Relaxed structures: In0.3125Al0.375Ga0.3125As/In0.8125Ga0.1875As0.1875P0.8125 on InP(001)

Each layer is strained to the substrate's lattice, and an alloy is one quasirandom cell.

A superlattice of the two layers (Al9As29Ga13In26P19), relaxed in r2SCAN:
96
Lattice="8.3226 0 0 0 8.3226 0 0 0 34.4627" pbc="T T T"
Ga 0.002 4.189 0.692
Al 0.004 8.302 0.701
Ga 4.153 8.302 0.734
Ga 4.154 4.184 0.754
As 6.251 8.229 2.038
As 2.05 4.175 2.12
As 6.266 4.255 2.07
As 2.066 8.312 2.09
Al 2.057 2.063 3.453
In 6.271 2.064 3.512
Al 2.06 6.262 3.494
Ga 6.263 6.261 3.503
As 4.157 6.244 4.823
As 4.04 2.083 4.864
As 0.007 6.343 4.92
As 0.13 1.982 4.965
Al 0.036 0.006 6.423
In 4.122 0.001 6.425
In 0.041 4.165 6.416
In 4.12 4.164 6.418
As 6.34 0.101 7.844
As 6.243 4.064 7.928
As 1.975 8.311 7.963
As 2.08 4.169 8.052
Al 2.06 6.255 9.349
In 6.267 6.262 9.347
Al 2.059 2.065 9.351
Ga 6.264 2.067 9.35
As 4.157 2.062 10.708
As 0.006 2.084 10.764
As 0.114 6.238 10.823
As 4.056 6.259 10.762
Al 0.034 0.001 12.134
Ga 4.122 0.002 12.118
Ga 4.127 4.16 12.096
Ga 0.04 4.159 12.168
As 6.217 4.246 13.435
As 6.237 8.235 13.4
As 2.08 0.023 13.544
As 2.115 4.141 13.579
In 6.224 2.062 14.891
Al 2.101 6.265 14.909
Ga 6.218 6.261 14.864
Al 2.106 2.059 14.955
As 8.306 6.243 16.211
As 0.083 2.081 16.327
As 4.177 6.34 16.289
As 4.088 1.978 16.401
In 4.186 4.188 17.804
In 8.296 4.193 17.85
Ga 4.199 8.295 17.827
In 8.286 8.291 17.854
P 6.121 8.313 19.247
P 6.218 4.166 19.313
As 2.197 8.292 19.27
As 2.103 4.183 19.36
In 6.177 2.073 20.766
In 6.175 6.245 20.781
In 2.144 2.056 20.859
In 2.144 6.261 20.909
P 8.297 2.078 22.191
P 8.288 6.241 22.212
P 4.189 2.086 22.398
P 4.197 6.233 22.419
In 8.268 0.003 23.644
Ga 4.217 0.002 23.662
Ga 4.175 4.157 23.71
In 8.315 4.155 23.682
As 2.177 0 25.033
P 6.139 0.001 25.043
P 2.194 4.16 25.065
P 6.133 4.158 25.068
In 6.181 2.065 26.528
In 6.18 6.256 26.529
In 2.144 2.1 26.585
In 2.143 6.221 26.586
P 8.301 2.087 27.942
P 8.302 6.235 27.949
P 4.189 1.988 28.118
P 4.187 6.334 28.124
In 8.277 0.004 29.418
In 8.262 4.157 29.428
Ga 4.216 0.004 29.467
In 4.215 4.157 29.49
As 2.171 0.014 30.855
P 6.153 0.005 30.874
As 2.062 4.146 30.947
P 6.255 4.157 30.984
In 6.223 2.057 32.424
In 2.093 6.264 32.441
In 6.222 6.267 32.407
In 2.092 2.057 32.495
P 8.3 2.064 33.939
P 4.158 6.241 33.925
P 8.319 6.265 33.886
P 4.177 2.083 33.975
